Relaxed surfaces of OsHfZrAu2 (I4mm)

Miller indices refer to the conventional cell with roughly a = 3.3 Å, c = 16.5 Å. A slab's termination, or an adsorbate's site, needn't be the most stable one. Unless it was free, the lattice is the bulk crystal's, which may come from another functional.

A (001) slab (4 Au, 2 Hf, 2 Os and 2 Zr atoms), relaxed in RPBE with the first 5 atoms held:
10
Lattice="3.4515 0 0 0 3.4515 0 0 0 29.1185" pbc="T T F"
Au 0 0 6.038
Zr 1.726 1.726 7.726
Os 0 0 9.454
Hf 1.726 1.726 10.981
Au 0 0 12.517
Au 1.726 1.726 14.12
Zr 0 0 15.697
Os 1.726 1.726 17.266
Hf 0 0 18.94
Au 1.726 1.726 20.572

A (001) slab with H added as an adsorbate (16 Au, 1 H, 8 Hf, 8 Os and 8 Zr atoms), relaxed in RPBE with the first 20 atoms held:
41
Lattice="6.9031 0 0 0 6.9031 0 0 0 29.1185" pbc="T T F"
Au 0 0 6.038
Au 3.452 0 6.038
Au 0 3.452 6.038
Au 3.452 3.452 6.038
Zr 1.726 1.726 7.726
Zr 5.177 1.726 7.726
Zr 1.726 5.177 7.726
Zr 5.177 5.177 7.726
Os 0 0 9.454
Os 3.452 0 9.454
Os 0 3.452 9.454
Os 3.452 3.452 9.454
Hf 1.726 1.726 10.981
Hf 5.177 1.726 10.981
Hf 1.726 5.177 10.981
Hf 5.177 5.177 10.981
Au 0 0 12.517
Au 3.452 0 12.517
Au 0 3.452 12.517
Au 3.452 3.452 12.517
Au 1.713 1.726 14.128
Au 5.19 1.726 14.128
Au 1.713 5.177 14.122
Au 5.19 5.177 14.122
Zr 0 0.006 15.735
Zr 0 3.446 15.735
Zr 3.452 3.454 15.682
Zr 3.452 6.901 15.682
Os 1.788 5.177 17.236
Os 5.115 5.177 17.236
Os 1.641 1.726 17.31
Os 5.262 1.726 17.31
Hf 3.452 3.527 18.875
Hf 3.452 6.828 18.875
Hf 0 0.069 18.994
Hf 0 3.383 18.994
H 0 1.726 20.587
Au 1.998 1.726 20.576
Au 4.905 1.726 20.576
Au 1.691 5.177 20.572
Au 5.212 5.177 20.572

A (001) slab with H added as an adsorbate (16 Au, 1 H, 8 Hf, 8 Os and 8 Zr atoms), relaxed in RPBE with the first 20 atoms held:
41
Lattice="6.9031 0 0 0 6.9031 0 0 0 29.1185" pbc="T T F"
Au 0 0 6.038
Au 3.452 0 6.038
Au 0 3.452 6.038
Au 3.452 3.452 6.038
Zr 1.726 1.726 7.726
Zr 5.177 1.726 7.726
Zr 1.726 5.177 7.726
Zr 5.177 5.177 7.726
Os 0 0 9.454
Os 3.452 0 9.454
Os 0 3.452 9.454
Os 3.452 3.452 9.454
Hf 1.726 1.726 10.981
Hf 5.177 1.726 10.981
Hf 1.726 5.177 10.981
Hf 5.177 5.177 10.981
Au 0 0 12.517
Au 3.452 0 12.517
Au 0 3.452 12.517
Au 3.452 3.452 12.517
Au 5.189 1.708 14.119
Au 1.708 5.189 14.119
Au 5.176 5.176 14.134
Au 1.721 1.721 14.152
Zr 3.437 0.007 15.713
Zr 0.007 3.437 15.713
Zr 3.454 3.454 15.67
Zr 6.897 6.897 15.726
Os 5.087 1.836 17.222
Os 1.836 5.087 17.222
Os 5.256 5.256 17.225
Os 1.583 1.583 17.452
Hf 3.33 3.33 18.874
Hf 6.698 3.353 18.912
Hf 3.353 6.698 18.912
Hf 6.75 6.75 18.953
Au 1.62 1.62 20.44
Au 5.045 1.531 20.558
Au 1.531 5.045 20.558
Au 4.956 4.956 20.635
H 1.647 1.647 22.065

A (001) slab with H added as an adsorbate (16 Au, 1 H, 8 Hf, 8 Os and 8 Zr atoms), relaxed in RPBE with the first 20 atoms held:
41
Lattice="6.9031 0 0 0 6.9031 0 0 0 29.1185" pbc="T T F"
Au 1.726 1.726 6.079
Au 5.177 1.726 6.079
Au 1.726 5.177 6.079
Au 5.177 5.177 6.079
Hf 0 0 7.714
Hf 3.452 0 7.714
Hf 0 3.452 7.714
Hf 3.452 3.452 7.714
Os 1.726 1.726 9.386
Os 5.177 1.726 9.386
Os 1.726 5.177 9.386
Os 5.177 5.177 9.386
Zr 0 0 10.962
Zr 3.452 0 10.962
Zr 0 3.452 10.962
Zr 3.452 3.452 10.962
Au 1.726 1.726 12.517
Au 5.177 1.726 12.517
Au 1.726 5.177 12.517
Au 5.177 5.177 12.517
Au 0 0.014 14.128
Au 3.452 0.01 14.115
Au 0 3.438 14.128
Au 3.452 3.442 14.115
Hf 1.732 1.726 15.718
Hf 5.171 1.726 15.718
Hf 1.727 5.177 15.665
Hf 5.176 5.177 15.665
Os 0 0.045 17.226
Os 0 3.407 17.226
Os 3.452 3.503 17.178
Os 3.452 6.852 17.178
Zr 1.778 5.177 18.878
Zr 5.125 5.177 18.878
Zr 1.635 1.726 18.987
Zr 5.268 1.726 18.987
H 0 1.726 20.539
Au 3.452 0.014 20.589
Au 3.452 3.437 20.589
Au 0 3.735 20.656
Au 0 6.62 20.656
